Relaxed surfaces of SbSeO3F3 (C2/m)

Miller indices refer to the conventional cell with roughly a = 9.5 Å, b = 5.5 Å, c = 10.4 Å, beta = 108.3°. A slab's termination, or an adsorbate's site, needn't be the most stable one. Unless it was free, the lattice is the bulk crystal's, which may come from another functional.

A (001) slab (12 F, 12 O, 4 Sb and 4 Se atoms), relaxed in r2SCAN+rVV10 with the first 16 atoms held:
32
Lattice="5.4282 0 0 -2.6668 4.7279 0 0 0 30.7278" pbc="T T F"
O 2.048 0.485 11.982
O 4.644 0.458 12
O 3.345 2.706 11.982
Se 3.346 1.216 12.854
Sb -2.021 4.351 13.124
F -0.637 3.542 14.109
F 0.659 1.15 14.23
F 2.084 3.589 14.23
F 2.279 0.305 16.497
F 3.615 2.593 16.497
F 0.909 2.64 16.618
Sb 2.292 1.832 17.604
Se 5.02 0.238 17.874
O 0.891 0.969 18.745
O 3.722 0.997 18.728
O 2.355 3.476 18.745
F 0.7 1.142 7.146
F 2.111 3.557 7.146
F 3.44 1.161 7.178
Sb 4.79 0.373 8.227
Se -0.592 3.516 8.505
O -0.602 2.021 9.367
O -1.886 4.272 9.367
O 0.705 4.259 9.367
O -0.434 1.923 21.361
O 2.157 1.91 21.361
O 0.873 4.161 21.361
Se 0.863 2.666 22.223
Sb 3.576 1.081 22.501
F 4.926 0.293 23.549
F 2.238 0.312 23.581
F 3.589 2.625 23.581

A (001) slab (12 F, 12 O, 4 Sb and 4 Se atoms), relaxed in r2SCAN+rVV10 with the first 16 atoms held:
32
Lattice="5.4282 0 0 -2.6668 4.7279 0 0 0 30.4003" pbc="T T F"
F 0.677 1.139 11.655
F 2.102 3.578 11.655
F 3.399 1.185 11.776
Sb 4.782 0.377 12.762
Se -0.585 3.512 13.032
O -0.583 2.022 13.903
O 0.714 4.243 13.903
O -1.883 4.27 13.885
O 2.048 0.485 16.497
O 4.644 0.458 16.515
O 3.345 2.706 16.497
Se 3.346 1.216 17.369
Sb -2.021 4.351 17.638
F -0.637 3.542 18.624
F 0.659 1.15 18.745
F 2.084 3.589 18.745
O 0.418 1.25 7.129
O 1.878 3.749 7.129
O -0.956 3.728 7.151
Se -2.253 4.486 8
Sb 0.475 2.893 8.275
F 1.857 2.086 9.264
F -0.848 2.129 9.381
F 0.491 4.42 9.381
F 2.271 0.307 21.02
F 3.609 2.599 21.02
F 0.905 2.642 21.136
Sb 2.287 1.835 22.125
Se 5.015 0.241 22.4
O 3.717 0.999 23.249
O 0.883 0.979 23.272
O 2.343 3.478 23.272
